Relaxed structures from a DFT study of the etch step (*O)2SiF2 + CHF3(g) → (*O)SiF3 + *OCHF2 (CHF3 breaking the Si-O back bond) on α-quartz SiO2(0001) with 9.7 F per nm²

They can include metastable forms, forms that only their symmetry keeps from distorting, and reference structures, such as a clean host or a free molecule. Many lattices were held, and may come from another functional. Learned potentials proposed many of the starting structures, and made any amorphous part.

A slab (1 C, 17 F, 15 H, 70 O and 35 Si atoms), relaxed in r2SCAN+rVV10 with the first 56 atoms held:
138
Lattice="12.8783 0 0 -6.4392 11.153 0 0 0 25" pbc="T T F"
O 4.898 0.035 6
H 0.004 0.703 6.009
O 0.299 1.628 6
H 8.283 2.296 6.009
O 8.578 3.221 6
H 3.683 3.89 6.009
O 3.978 4.815 6
H -0.916 5.483 6.009
O -0.621 6.408 6
H 7.363 7.076 6.009
O 7.658 8.001 6
H 2.764 8.669 6.009
O 3.058 9.595 6
H -1.836 10.263 6.009
H 6.634 0.006 6.192
H 2.035 1.599 6.192
H 10.314 3.192 6.192
H 5.714 4.786 6.192
H 1.115 6.379 6.192
H -3.484 7.972 6.192
H 4.794 9.565 6.192
O 7.541 0.274 6.441
O 2.942 1.867 6.441
O -1.658 3.46 6.441
O 6.621 5.053 6.441
O 2.022 6.647 6.441
O -2.578 8.24 6.441
O 5.701 9.833 6.441
Si 4.106 0.968 7.098
Si -0.493 2.562 7.098
Si 7.786 4.155 7.098
Si 3.187 5.748 7.098
Si -1.413 7.341 7.098
Si 6.866 8.935 7.098
Si 2.267 10.528 7.098
O 9.677 0.513 7.697
O 5.077 2.107 7.697
O 0.478 3.7 7.697
O 8.757 5.293 7.697
O 4.157 6.887 7.697
O -0.442 8.48 7.697
O -5.042 10.073 7.697
O -0.869 1.538 8.291
O 7.41 3.131 8.291
O 2.81 4.724 8.291
O -1.789 6.317 8.291
O 6.49 7.911 8.291
O 1.891 9.504 8.291
O -2.709 11.097 8.291
Si 10.744 0.739 8.89
Si 6.144 2.333 8.89
Si 1.545 3.926 8.89
Si -3.054 5.519 8.89
Si 5.225 7.113 8.89
Si 0.625 8.706 8.89
Si -3.974 10.299 8.89
O 6.646 0.921 9.487
O 2.042 2.514 9.489
O 10.32 4.109 9.495
O 5.724 5.701 9.49
O 1.121 7.294 9.49
O -3.476 8.888 9.491
O 4.8 10.48 9.49
O 10.049 1.575 10.09
O 5.446 3.168 10.087
O 0.846 4.76 10.088
O 9.126 6.354 10.087
O 4.521 7.945 10.086
O -0.073 9.54 10.087
O -4.673 11.135 10.087
Si 1.715 1.478 10.686
Si 9.994 3.07 10.692
Si 5.397 4.665 10.687
Si 0.791 6.257 10.687
Si -3.808 7.85 10.686
Si 4.469 9.442 10.685
Si -0.126 11.037 10.683
O 4.842 0.151 11.284
O 0.248 1.743 11.302
O 8.528 3.33 11.311
O 3.93 4.933 11.302
O -0.676 6.523 11.3
O 7.599 8.112 11.291
O 3.001 9.707 11.297
O 7.396 0.076 11.868
O 2.803 1.676 11.866
O -1.795 3.264 11.872
O 6.485 4.857 11.867
O 1.878 6.45 11.868
O -2.725 8.042 11.872
O 5.555 9.632 11.867
Si 4.111 0.96 12.478
Si -0.488 2.554 12.492
Si 7.79 4.151 12.495
Si 3.192 5.752 12.486
Si -1.412 7.34 12.489
Si 6.867 8.926 12.482
Si 2.266 10.523 12.487
O 9.684 0.503 13.092
O 5.092 2.085 13.091
O 0.49 3.683 13.107
O 8.766 5.284 13.101
O 4.162 6.887 13.096
O -0.435 8.474 13.092
O -5.034 10.06 13.083
O -0.867 1.541 13.689
O 7.402 3.147 13.697
O 2.815 4.74 13.686
O -1.788 6.33 13.689
O 6.494 7.914 13.682
O 1.891 9.512 13.686
O -2.713 11.094 13.665
Si 10.806 0.643 14.24
Si 6.208 2.233 14.244
Si 1.617 3.842 14.244
Si -2.99 5.433 14.248
Si 5.287 7.025 14.242
Si 0.685 8.617 14.243
Si -3.923 10.22 14.238
F 6.795 0.829 14.639
F 10.458 4.021 14.648
F 5.845 5.606 14.639
F 1.253 7.201 14.634
F 4.935 10.381 14.632
F 2.204 2.435 14.651
F -3.374 8.814 14.678
F 10.182 1.269 15.529
F 5.556 2.859 15.522
F 0.998 4.457 15.542
F 9.262 6.063 15.534
F 4.668 7.654 15.531
F 0.058 9.242 15.529
F -4.579 10.894 15.49
F 4.537 0.214 16.493
H 3.258 1.722 16.843
C 3.875 0.995 17.375
F 3.125 0.203 18.146
F 4.782 1.604 18.145

A slab (1 C, 17 F, 15 H, 70 O and 35 Si atoms), relaxed in r2SCAN+rVV10 with the first 56 atoms held:
138
Lattice="12.8783 0 0 -6.4392 11.153 0 0 0 25" pbc="T T F"
O 4.898 0.035 6
H 0.004 0.703 6.009
O 0.299 1.628 6
H 8.283 2.296 6.009
O 8.578 3.221 6
H 3.683 3.89 6.009
O 3.978 4.815 6
H -0.916 5.483 6.009
O -0.621 6.408 6
H 7.363 7.076 6.009
O 7.658 8.001 6
H 2.764 8.669 6.009
O 3.058 9.595 6
H -1.836 10.263 6.009
H 6.634 0.006 6.192
H 2.035 1.599 6.192
H 10.314 3.192 6.192
H 5.714 4.786 6.192
H 1.115 6.379 6.192
H -3.484 7.972 6.192
H 4.794 9.565 6.192
O 7.541 0.274 6.441
O 2.942 1.867 6.441
O -1.658 3.46 6.441
O 6.621 5.053 6.441
O 2.022 6.647 6.441
O -2.578 8.24 6.441
O 5.701 9.833 6.441
Si 4.106 0.968 7.098
Si -0.493 2.562 7.098
Si 7.786 4.155 7.098
Si 3.187 5.748 7.098
Si -1.413 7.341 7.098
Si 6.866 8.935 7.098
Si 2.267 10.528 7.098
O 9.677 0.513 7.697
O 5.077 2.107 7.697
O 0.478 3.7 7.697
O 8.757 5.293 7.697
O 4.157 6.887 7.697
O -0.442 8.48 7.697
O -5.042 10.073 7.697
O -0.869 1.538 8.291
O 7.41 3.131 8.291
O 2.81 4.724 8.291
O -1.789 6.317 8.291
O 6.49 7.911 8.291
O 1.891 9.504 8.291
O -2.709 11.097 8.291
Si 10.744 0.739 8.89
Si 6.144 2.333 8.89
Si 1.545 3.926 8.89
Si -3.054 5.519 8.89
Si 5.225 7.113 8.89
Si 0.625 8.706 8.89
Si -3.974 10.299 8.89
O 6.612 0.915 9.492
O 2.084 2.531 9.494
O 10.312 4.088 9.451
O 5.693 5.699 9.507
O 1.105 7.291 9.502
O -3.487 8.889 9.512
O 4.827 10.481 9.456
O 10.004 1.542 10.071
O 5.463 3.179 10.099
O 0.79 4.744 10.056
O 9.144 6.35 10.098
O 4.586 7.969 10.114
O -0.08 9.542 10.087
O -4.636 11.148 10.1
Si 9.961 3.047 10.635
Si 1.76 1.494 10.692
Si 5.413 4.67 10.725
Si 0.732 6.231 10.669
Si -3.794 7.844 10.712
Si 4.561 9.479 10.691
Si -0.107 11.033 10.702
O 8.488 3.316 11.225
O 0.286 1.76 11.277
O -0.732 6.508 11.282
O 7.609 8.074 11.321
O 4.894 0.147 11.398
O 3.96 4.913 11.391
O 3.114 9.729 11.35
O 7.471 0.085 11.823
O -1.827 3.205 11.802
O 5.711 9.769 11.803
O 2.846 1.699 11.88
O 6.54 4.894 11.873
O 1.8 6.35 11.865
O -2.722 8.037 11.909
Si -0.51 2.549 12.439
Si 7.865 4.174 12.446
Si 4.194 1.083 12.51
Si 3.093 5.669 12.529
Si -1.397 7.338 12.507
Si 6.856 8.876 12.506
Si 2.322 10.551 12.495
O 5.179 2.266 13.029
O 0.382 3.759 13.017
O 8.961 5.2 13.024
O 9.693 0.553 13.128
O -0.384 8.467 13.059
O 3.897 6.87 13.215
O -4.932 9.683 13.417
O -0.814 1.51 13.633
O 6.177 7.883 13.561
O 7.526 3.208 13.693
O 2.703 4.636 13.715
O -1.72 6.354 13.749
O 1.916 9.544 13.682
O 3.878 0.189 13.836
Si 10.854 0.658 14.239
Si 6.312 2.309 14.188
Si -2.815 5.272 14.202
Si 0.712 8.644 14.228
Si 1.349 3.987 14.274
Si 5.069 7.023 14.291
F -2.12 3.861 14.369
F 8.498 7.361 14.354
F 6.849 0.864 14.498
F 1.302 7.246 14.643
F 4.948 10.376 14.611
F 5.661 5.616 14.683
Si -4.33 8.902 14.712
F 1.698 2.611 14.947
F -2.803 9.071 14.999
C 3.653 0.655 15.103
H 3.619 1.739 15.192
F 0.646 4.834 15.382
F 2.448 0.162 15.523
F 5.692 2.872 15.511
F 0.077 9.275 15.506
F 10.294 1.297 15.551
F 9.511 5.524 15.643
F 4.553 7.696 15.602
F 4.585 0.176 15.941
F -5.205 9.083 15.991

A slab (1 C, 17 F, 15 H, 70 O and 35 Si atoms), relaxed in r2SCAN+rVV10 with the first 56 atoms held:
138
Lattice="12.8783 0 0 -6.4392 11.153 0 0 0 25" pbc="T T F"
O 4.898 0.035 6
H 0.004 0.703 6.009
O 0.299 1.628 6
H 8.283 2.296 6.009
O 8.578 3.221 6
H 3.683 3.89 6.009
O 3.978 4.815 6
H -0.916 5.483 6.009
O -0.621 6.408 6
H 7.363 7.076 6.009
O 7.658 8.001 6
H 2.764 8.669 6.009
O 3.058 9.595 6
H -1.836 10.263 6.009
H 6.634 0.006 6.192
H 2.035 1.599 6.192
H 10.314 3.192 6.192
H 5.714 4.786 6.192
H 1.115 6.379 6.192
H -3.484 7.972 6.192
H 4.794 9.565 6.192
O 7.541 0.274 6.441
O 2.942 1.867 6.441
O -1.658 3.46 6.441
O 6.621 5.053 6.441
O 2.022 6.647 6.441
O -2.578 8.24 6.441
O 5.701 9.833 6.441
Si 4.106 0.968 7.098
Si -0.493 2.562 7.098
Si 7.786 4.155 7.098
Si 3.187 5.748 7.098
Si -1.413 7.341 7.098
Si 6.866 8.935 7.098
Si 2.267 10.528 7.098
O 9.677 0.513 7.697
O 5.077 2.107 7.697
O 0.478 3.7 7.697
O 8.757 5.293 7.697
O 4.157 6.887 7.697
O -0.442 8.48 7.697
O -5.042 10.073 7.697
O -0.869 1.538 8.291
O 7.41 3.131 8.291
O 2.81 4.724 8.291
O -1.789 6.317 8.291
O 6.49 7.911 8.291
O 1.891 9.504 8.291
O -2.709 11.097 8.291
Si 10.744 0.739 8.89
Si 6.144 2.333 8.89
Si 1.545 3.926 8.89
Si -3.054 5.519 8.89
Si 5.225 7.113 8.89
Si 0.625 8.706 8.89
Si -3.974 10.299 8.89
O 6.648 0.92 9.482
O 2.041 2.513 9.487
O 10.319 4.107 9.492
O 5.722 5.7 9.487
O 1.121 7.293 9.487
O -3.478 8.887 9.489
O 4.802 10.48 9.489
O 10.045 1.575 10.087
O 5.447 3.167 10.087
O 0.844 4.761 10.086
O 9.125 6.355 10.086
O 4.522 7.947 10.085
O -0.075 9.54 10.085
O -4.671 11.135 10.088
Si 1.714 1.479 10.686
Si 9.993 3.07 10.689
Si 5.395 4.664 10.685
Si 0.792 6.258 10.685
Si -3.808 7.851 10.687
Si 4.469 9.443 10.684
Si -0.126 11.038 10.679
O 4.842 0.157 11.277
O 0.246 1.74 11.299
O 8.527 3.332 11.306
O 3.928 4.929 11.298
O -0.674 6.526 11.301
O 7.601 8.116 11.296
O 3 9.71 11.292
O 7.395 0.077 11.865
O 2.802 1.681 11.865
O -1.794 3.264 11.867
O 6.484 4.86 11.864
O 1.881 6.45 11.864
O -2.722 8.045 11.869
O 5.553 9.632 11.869
Si 4.111 0.963 12.474
Si -0.489 2.554 12.489
Si 7.79 4.154 12.49
Si 3.192 5.749 12.483
Si -1.41 7.344 12.489
Si 6.865 8.929 12.486
Si 2.267 10.525 12.483
O 9.684 0.506 13.086
O 5.093 2.084 13.093
O 0.493 3.681 13.099
O 8.768 5.287 13.094
O 4.166 6.883 13.089
O -0.436 8.478 13.096
O -5.042 10.064 13.093
O -0.87 1.542 13.686
O 7.404 3.15 13.692
O 2.814 4.739 13.685
O -1.788 6.333 13.688
O 6.492 7.914 13.684
O 1.893 9.513 13.681
O -2.713 11.091 13.654
Si 10.8 0.649 14.239
Si 6.216 2.229 14.24
Si 1.611 3.847 14.244
Si -2.99 5.433 14.243
Si 5.285 7.022 14.24
Si 0.691 8.616 14.241
Si -3.919 10.22 14.238
F 6.812 0.825 14.623
F 10.461 4.019 14.634
F 5.845 5.605 14.635
F 1.259 7.197 14.622
F 4.925 10.387 14.638
F 2.192 2.443 14.67
F -3.369 8.81 14.668
F 10.17 1.28 15.522
F 5.573 2.846 15.527
F 0.98 4.48 15.527
F 9.26 6.056 15.531
F 4.655 7.65 15.525
F 0.075 9.234 15.536
F -4.561 10.89 15.499
F 4.592 0.16 16.386
H 3.352 1.606 17.02
C 4.023 0.836 17.406
F 5.003 1.374 18.138
F -3.08 11.11 18.162

A slab (1 C, 17 F, 15 H, 70 O and 35 Si atoms), relaxed in r2SCAN+rVV10 with the first 56 atoms held:
138
Lattice="12.8783 0 0 -6.4392 11.153 0 0 0 25" pbc="T T F"
O 4.898 0.035 6
H 0.004 0.703 6.009
O 0.299 1.628 6
H 8.283 2.296 6.009
O 8.578 3.221 6
H 3.683 3.89 6.009
O 3.978 4.815 6
H -0.916 5.483 6.009
O -0.621 6.408 6
H 7.363 7.076 6.009
O 7.658 8.001 6
H 2.764 8.669 6.009
O 3.058 9.595 6
H -1.836 10.263 6.009
H 6.634 0.006 6.192
H 2.035 1.599 6.192
H 10.314 3.192 6.192
H 5.714 4.786 6.192
H 1.115 6.379 6.192
H -3.484 7.972 6.192
H 4.794 9.565 6.192
O 7.541 0.274 6.441
O 2.942 1.867 6.441
O -1.658 3.46 6.441
O 6.621 5.053 6.441
O 2.022 6.647 6.441
O -2.578 8.24 6.441
O 5.701 9.833 6.441
Si 4.106 0.968 7.098
Si -0.493 2.562 7.098
Si 7.786 4.155 7.098
Si 3.187 5.748 7.098
Si -1.413 7.341 7.098
Si 6.866 8.935 7.098
Si 2.267 10.528 7.098
O 9.677 0.513 7.697
O 5.077 2.107 7.697
O 0.478 3.7 7.697
O 8.757 5.293 7.697
O 4.157 6.887 7.697
O -0.442 8.48 7.697
O -5.042 10.073 7.697
O -0.869 1.538 8.291
O 7.41 3.131 8.291
O 2.81 4.724 8.291
O -1.789 6.317 8.291
O 6.49 7.911 8.291
O 1.891 9.504 8.291
O -2.709 11.097 8.291
Si 10.744 0.739 8.89
Si 6.144 2.333 8.89
Si 1.545 3.926 8.89
Si -3.054 5.519 8.89
Si 5.225 7.113 8.89
Si 0.625 8.706 8.89
Si -3.974 10.299 8.89
O 6.645 0.92 9.486
O 2.042 2.513 9.486
O 10.324 4.107 9.485
O 5.722 5.7 9.488
O 1.121 7.294 9.491
O -3.478 8.886 9.488
O 4.802 10.481 9.491
O 10.043 1.574 10.085
O 5.446 3.167 10.087
O 0.845 4.761 10.086
O 9.126 6.354 10.087
O 4.524 7.946 10.086
O -0.075 9.542 10.085
O -4.671 11.135 10.088
Si 1.717 1.479 10.687
Si 9.991 3.071 10.682
Si 5.392 4.664 10.685
Si 0.793 6.257 10.688
Si -3.806 7.851 10.686
Si 4.471 9.442 10.686
Si -0.125 11.039 10.684
O 4.849 0.159 11.295
O 0.25 1.747 11.302
O 8.522 3.341 11.287
O 3.924 4.928 11.296
O -0.675 6.523 11.3
O 7.604 8.117 11.297
O 3.003 9.706 11.296
O 7.402 0.077 11.865
O 2.808 1.679 11.863
O -1.802 3.263 11.864
O 6.478 4.858 11.867
O 1.88 6.447 11.869
O -2.72 8.045 11.868
O 5.556 9.632 11.87
Si 4.112 0.968 12.488
Si -0.491 2.563 12.486
Si 7.789 4.15 12.481
Si 3.189 5.738 12.488
Si -1.41 7.34 12.488
Si 6.865 8.926 12.488
Si 2.27 10.523 12.485
O 9.688 0.501 13.09
O 5.085 2.091 13.116
O 0.476 3.703 13.095
O 8.765 5.284 13.088
O 4.163 6.87 13.099
O -0.434 8.473 13.095
O -5.043 10.06 13.102
O -0.869 1.55 13.684
O 7.419 3.131 13.673
O 2.813 4.721 13.683
O -1.791 6.33 13.687
O 6.491 7.908 13.682
O 1.893 9.51 13.684
O -2.716 11.093 13.667
Si 10.807 0.652 14.239
Si 6.225 2.232 14.247
Si 1.608 3.825 14.236
Si -2.994 5.43 14.237
Si 5.29 7.011 14.241
Si 0.691 8.613 14.24
Si -3.914 10.208 14.24
F 6.806 0.819 14.626
F 2.16 2.398 14.604
F 10.454 4.017 14.635
F 5.859 5.598 14.636
F 1.258 7.195 14.629
F 4.939 10.393 14.641
F -3.351 8.795 14.651
F 10.176 1.279 15.524
F 5.628 2.869 15.543
F 0.998 4.441 15.537
F 9.253 6.055 15.524
F 4.669 7.64 15.531
F 0.069 9.233 15.533
F -4.547 10.835 15.53
F 4.556 0.253 16.476
F 3.311 1.894 17.177
C 3.952 0.785 17.558
H 3.256 0.065 17.992
F 4.901 1.124 18.435

A slab (1 C, 17 F, 15 H, 70 O and 35 Si atoms), relaxed in r2SCAN+rVV10 with the first 56 atoms held:
138
Lattice="12.8783 0 0 -6.4392 11.153 0 0 0 25" pbc="T T F"
O 4.898 0.035 6
H 0.004 0.703 6.009
O 0.299 1.628 6
H 8.283 2.296 6.009
O 8.578 3.221 6
H 3.683 3.89 6.009
O 3.978 4.815 6
H -0.916 5.483 6.009
O -0.621 6.408 6
H 7.363 7.076 6.009
O 7.658 8.001 6
H 2.764 8.669 6.009
O 3.058 9.595 6
H -1.836 10.263 6.009
H 6.634 0.006 6.192
H 2.035 1.599 6.192
H 10.314 3.192 6.192
H 5.714 4.786 6.192
H 1.115 6.379 6.192
H -3.484 7.972 6.192
H 4.794 9.565 6.192
O 7.541 0.274 6.441
O 2.942 1.867 6.441
O -1.658 3.46 6.441
O 6.621 5.053 6.441
O 2.022 6.647 6.441
O -2.578 8.24 6.441
O 5.701 9.833 6.441
Si 4.106 0.968 7.098
Si -0.493 2.562 7.098
Si 7.786 4.155 7.098
Si 3.187 5.748 7.098
Si -1.413 7.341 7.098
Si 6.866 8.935 7.098
Si 2.267 10.528 7.098
O 9.677 0.513 7.697
O 5.077 2.107 7.697
O 0.478 3.7 7.697
O 8.757 5.293 7.697
O 4.157 6.887 7.697
O -0.442 8.48 7.697
O -5.042 10.073 7.697
O -0.869 1.538 8.291
O 7.41 3.131 8.291
O 2.81 4.724 8.291
O -1.789 6.317 8.291
O 6.49 7.911 8.291
O 1.891 9.504 8.291
O -2.709 11.097 8.291
Si 10.744 0.739 8.89
Si 6.144 2.333 8.89
Si 1.545 3.926 8.89
Si -3.054 5.519 8.89
Si 5.225 7.113 8.89
Si 0.625 8.706 8.89
Si -3.974 10.299 8.89
O 6.646 0.92 9.484
O 2.042 2.513 9.486
O 10.319 4.107 9.491
O 5.722 5.7 9.487
O 1.121 7.292 9.487
O -3.478 8.887 9.489
O 4.802 10.48 9.488
O 10.046 1.574 10.087
O 5.446 3.167 10.087
O 0.845 4.76 10.087
O 9.125 6.355 10.086
O 4.523 7.947 10.085
O -0.074 9.54 10.085
O -4.671 11.135 10.087
Si 1.715 1.478 10.685
Si 9.993 3.07 10.689
Si 5.396 4.664 10.685
Si 0.792 6.258 10.685
Si -3.808 7.851 10.686
Si 4.47 9.443 10.685
Si -0.126 11.038 10.681
O 4.842 0.153 11.281
O 0.248 1.742 11.298
O 8.527 3.332 11.306
O 3.929 4.93 11.299
O -0.674 6.524 11.3
O 7.601 8.114 11.295
O 3.002 9.711 11.294
O 7.396 0.077 11.866
O 2.803 1.679 11.865
O -1.794 3.265 11.867
O 6.485 4.861 11.863
O 1.882 6.451 11.863
O -2.722 8.045 11.869
O 5.556 9.634 11.867
Si 4.112 0.964 12.476
Si -0.488 2.555 12.488
Si 7.791 4.155 12.49
Si 3.193 5.751 12.483
Si -1.41 7.343 12.487
Si 6.867 8.93 12.485
Si 2.268 10.526 12.484
O 9.684 0.507 13.088
O 5.095 2.088 13.088
O 0.493 3.684 13.099
O 8.77 5.288 13.093
O 4.167 6.886 13.088
O -0.434 8.479 13.09
O -5.035 10.064 13.087
O -0.867 1.543 13.684
O 7.405 3.152 13.693
O 2.814 4.742 13.685
O -1.787 6.335 13.689
O 6.493 7.919 13.685
O 1.893 9.513 13.682
O -2.71 11.098 13.662
Si 10.804 0.648 14.238
Si 6.212 2.236 14.24
Si 1.612 3.848 14.242
Si -2.989 5.433 14.242
Si 5.287 7.024 14.239
Si 0.687 8.619 14.239
Si -3.918 10.222 14.238
F 6.803 0.832 14.632
F 10.463 4.019 14.633
F 5.85 5.607 14.631
F 1.253 7.201 14.627
F 4.929 10.385 14.633
F 2.194 2.442 14.661
F -3.367 8.815 14.672
F 10.179 1.279 15.524
F 5.562 2.86 15.52
F 0.985 4.473 15.531
F 9.26 6.055 15.53
F 4.657 7.647 15.526
F 0.065 9.243 15.528
F -4.567 10.892 15.496
F 4.572 0.226 16.47
H 3.247 1.659 16.941
C 3.922 0.943 17.413
F 3.248 0.087 18.186
F 4.837 1.564 18.162

A slab (1 C, 17 F, 15 H, 70 O and 35 Si atoms), relaxed in r2SCAN+rVV10 with the first 56 atoms held:
138
Lattice="12.8783 0 0 -6.4392 11.153 0 0 0 25" pbc="T T F"
O 4.898 0.035 6
H 0.004 0.703 6.009
O 0.299 1.628 6
H 8.283 2.296 6.009
O 8.578 3.221 6
H 3.683 3.89 6.009
O 3.978 4.815 6
H -0.916 5.483 6.009
O -0.621 6.408 6
H 7.363 7.076 6.009
O 7.658 8.001 6
H 2.764 8.669 6.009
O 3.058 9.595 6
H -1.836 10.263 6.009
H 6.634 0.006 6.192
H 2.035 1.599 6.192
H 10.314 3.192 6.192
H 5.714 4.786 6.192
H 1.115 6.379 6.192
H -3.484 7.972 6.192
H 4.794 9.565 6.192
O 7.541 0.274 6.441
O 2.942 1.867 6.441
O -1.658 3.46 6.441
O 6.621 5.053 6.441
O 2.022 6.647 6.441
O -2.578 8.24 6.441
O 5.701 9.833 6.441
Si 4.106 0.968 7.098
Si -0.493 2.562 7.098
Si 7.786 4.155 7.098
Si 3.187 5.748 7.098
Si -1.413 7.341 7.098
Si 6.866 8.935 7.098
Si 2.267 10.528 7.098
O 9.677 0.513 7.697
O 5.077 2.107 7.697
O 0.478 3.7 7.697
O 8.757 5.293 7.697
O 4.157 6.887 7.697
O -0.442 8.48 7.697
O -5.042 10.073 7.697
O -0.869 1.538 8.291
O 7.41 3.131 8.291
O 2.81 4.724 8.291
O -1.789 6.317 8.291
O 6.49 7.911 8.291
O 1.891 9.504 8.291
O -2.709 11.097 8.291
Si 10.744 0.739 8.89
Si 6.144 2.333 8.89
Si 1.545 3.926 8.89
Si -3.054 5.519 8.89
Si 5.225 7.113 8.89
Si 0.625 8.706 8.89
Si -3.974 10.299 8.89
O 5.721 5.685 9.429
O 6.599 0.916 9.516
O 10.301 4.103 9.485
O 1.115 7.292 9.491
O -3.425 8.893 9.454
O 4.809 10.475 9.476
O 2.05 2.536 9.557
O 10.042 1.578 10.086
O 5.473 3.177 10.097
O 0.813 4.761 10.064
O 9.156 6.38 10.094
O 4.501 7.924 10.075
O -0.081 9.534 10.087
O -4.652 11.135 10.097
Si 1.759 1.462 10.741
Si 10.002 3.074 10.694
Si 5.432 4.686 10.661
Si 0.788 6.247 10.68
Si -3.731 7.888 10.679
Si 4.451 9.427 10.654
Si -0.135 11.02 10.714
O 2.976 9.709 11.228
O 3.978 4.939 11.306
O -0.658 6.514 11.337
O 7.698 8.239 11.283
O 4.856 0.08 11.399
O 0.295 1.698 11.383
O 8.563 3.345 11.372
O -1.746 3.277 11.829
O 6.566 4.988 11.765
O 1.889 6.406 11.845
O 5.515 9.563 11.849
O 7.412 0.06 11.874
O 2.84 1.597 11.943
O -2.645 8.099 11.857
Si -0.459 2.586 12.499
Si 7.834 4.289 12.472
Si 3.198 5.726 12.481
Si -1.35 7.392 12.505
Si 6.829 8.874 12.469
Si 2.307 10.524 12.453
Si 4.159 0.928 12.59
O 9.758 0.492 12.997
O 8.849 5.396 13.043
O 5.156 2.088 13.12
O 0.514 3.733 13.083
O 4.087 6.899 13.124
O -0.325 8.5 13.091
O -5.234 10.061 13.258
O 6.489 7.722 13.535
O 7.297 3.451 13.722
O 2.861 4.684 13.668
O 2.009 9.506 13.666
O -0.925 1.667 13.753
O -1.781 6.462 13.753
O -2.605 11.136 13.865
Si 10.452 1.282 14.204
Si 6.289 2.344 14.239
Si 1.626 3.851 14.24
Si 5.237 7.029 14.239
Si 0.839 8.565 14.208
Si -3.21 5.971 14.303
F 9.674 2.627 14.424
F 7.132 1.034 14.496
F 1.398 7.126 14.516
C -5.68 10.406 14.502
F 5.836 10.247 14.57
F 2.133 2.415 14.654
H 1.013 0.281 14.752
F 5.681 5.614 14.761
F -4.027 7.156 14.918
F -5.183 9.561 15.43
Si -2.47 10.779 15.426
F 1.017 4.498 15.525
F 9.907 4.944 15.454
F 4.696 7.839 15.462
F 10.397 0.517 15.562
F 5.623 2.807 15.576
F 0.289 9.12 15.561
F -2.467 9.227 15.586
F 5.292 0.187 16.04
F 2.82 0.276 16.266

A slab (1 C, 17 F, 15 H, 70 O and 35 Si atoms), relaxed in r2SCAN+rVV10 with the first 56 atoms held:
138
Lattice="12.8783 0 0 -6.4392 11.153 0 0 0 25" pbc="T T F"
O 4.898 0.035 6
H 0.004 0.703 6.009
O 0.299 1.628 6
H 8.283 2.296 6.009
O 8.578 3.221 6
H 3.683 3.89 6.009
O 3.978 4.815 6
H -0.916 5.483 6.009
O -0.621 6.408 6
H 7.363 7.076 6.009
O 7.658 8.001 6
H 2.764 8.669 6.009
O 3.058 9.595 6
H -1.836 10.263 6.009
H 6.634 0.006 6.192
H 2.035 1.599 6.192
H 10.314 3.192 6.192
H 5.714 4.786 6.192
H 1.115 6.379 6.192
H -3.484 7.972 6.192
H 4.794 9.565 6.192
O 7.541 0.274 6.441
O 2.942 1.867 6.441
O -1.658 3.46 6.441
O 6.621 5.053 6.441
O 2.022 6.647 6.441
O -2.578 8.24 6.441
O 5.701 9.833 6.441
Si 4.106 0.968 7.098
Si -0.493 2.562 7.098
Si 7.786 4.155 7.098
Si 3.187 5.748 7.098
Si -1.413 7.341 7.098
Si 6.866 8.935 7.098
Si 2.267 10.528 7.098
O 9.677 0.513 7.697
O 5.077 2.107 7.697
O 0.478 3.7 7.697
O 8.757 5.293 7.697
O 4.157 6.887 7.697
O -0.442 8.48 7.697
O -5.042 10.073 7.697
O -0.869 1.538 8.291
O 7.41 3.131 8.291
O 2.81 4.724 8.291
O -1.789 6.317 8.291
O 6.49 7.911 8.291
O 1.891 9.504 8.291
O -2.709 11.097 8.291
Si 10.744 0.739 8.89
Si 6.144 2.333 8.89
Si 1.545 3.926 8.89
Si -3.054 5.519 8.89
Si 5.225 7.113 8.89
Si 0.625 8.706 8.89
Si -3.974 10.299 8.89
O 6.661 0.922 9.486
O 2.057 2.513 9.475
O 10.304 4.107 9.49
O 5.715 5.691 9.47
O 1.109 7.291 9.502
O -3.463 8.903 9.506
O 4.833 10.5 9.521
O 10.023 1.578 10.075
O 5.444 3.152 10.088
O 0.827 4.729 10.076
O 9.14 6.401 10.095
O 4.54 7.954 10.088
O -0.109 9.535 10.063
O -4.672 11.143 10.086
Si 1.703 1.489 10.673
Si 9.956 3.071 10.681
Si 5.363 4.656 10.66
Si 0.765 6.221 10.664
Si -3.725 7.895 10.745
Si 4.507 9.445 10.708
Si -0.156 11.029 10.658
O 4.81 0.182 11.237
O 3.87 4.881 11.219
O 0.23 1.768 11.264
O 8.481 3.351 11.275
O -0.716 6.403 11.257
O 3.025 9.74 11.28
O 7.787 8.303 11.504
O 2.775 1.694 11.875
O -1.843 3.267 11.868
O 6.427 4.873 11.855
O 1.828 6.375 11.864
O -2.566 8.07 11.859
O 5.577 9.58 11.913
O 0.886 11.142 11.885
Si 3.13 5.632 12.446
Si 4.084 0.968 12.452
Si -0.54 2.532 12.466
Si 7.754 4.186 12.458
Si -1.337 7.248 12.485
Si 2.247 10.509 12.469
Si 6.83 8.881 12.671
O 8.733 5.331 13.035
O 9.55 0.58 13.063
O 5.114 2.01 13.133
O 4.08 6.763 13.066
O -0.196 8.227 13.069
O 0.409 3.637 13.154
O 11.924 1.461 13.591
O 2.799 4.557 13.599
O 6.419 7.635 13.607
O -2.833 11.035 13.572
O 7.384 3.205 13.678
O -1.789 6.269 13.681
O 1.985 9.462 13.67
O -5.417 9.96 13.713
H -0.936 10.295 13.83
Si 10.687 0.658 14.2
Si 1.591 3.728 14.243
Si -3.078 5.498 14.23
Si 5.18 6.852 14.232
Si 0.919 8.406 14.216
Si 6.26 2.223 14.252
C -1.907 10.372 14.322
F 6.984 0.866 14.596
F 2.12 2.299 14.632
F 1.602 7.039 14.578
F -2.364 9.118 14.564
F 4.662 10.326 14.552
F 5.676 5.426 14.674
F 10.25 4.091 14.765
Si -5.486 10.189 15.316
F 9.149 6.298 15.407
F 10.138 1.318 15.502
F 1.06 4.405 15.548
F 4.527 7.53 15.479
F 0.276 8.933 15.542
F -1.735 10.996 15.504
F 5.627 2.773 15.567
F 0.231 0.382 15.683
F 6.65 9.01 16.028
F -4.09 10.287 15.995
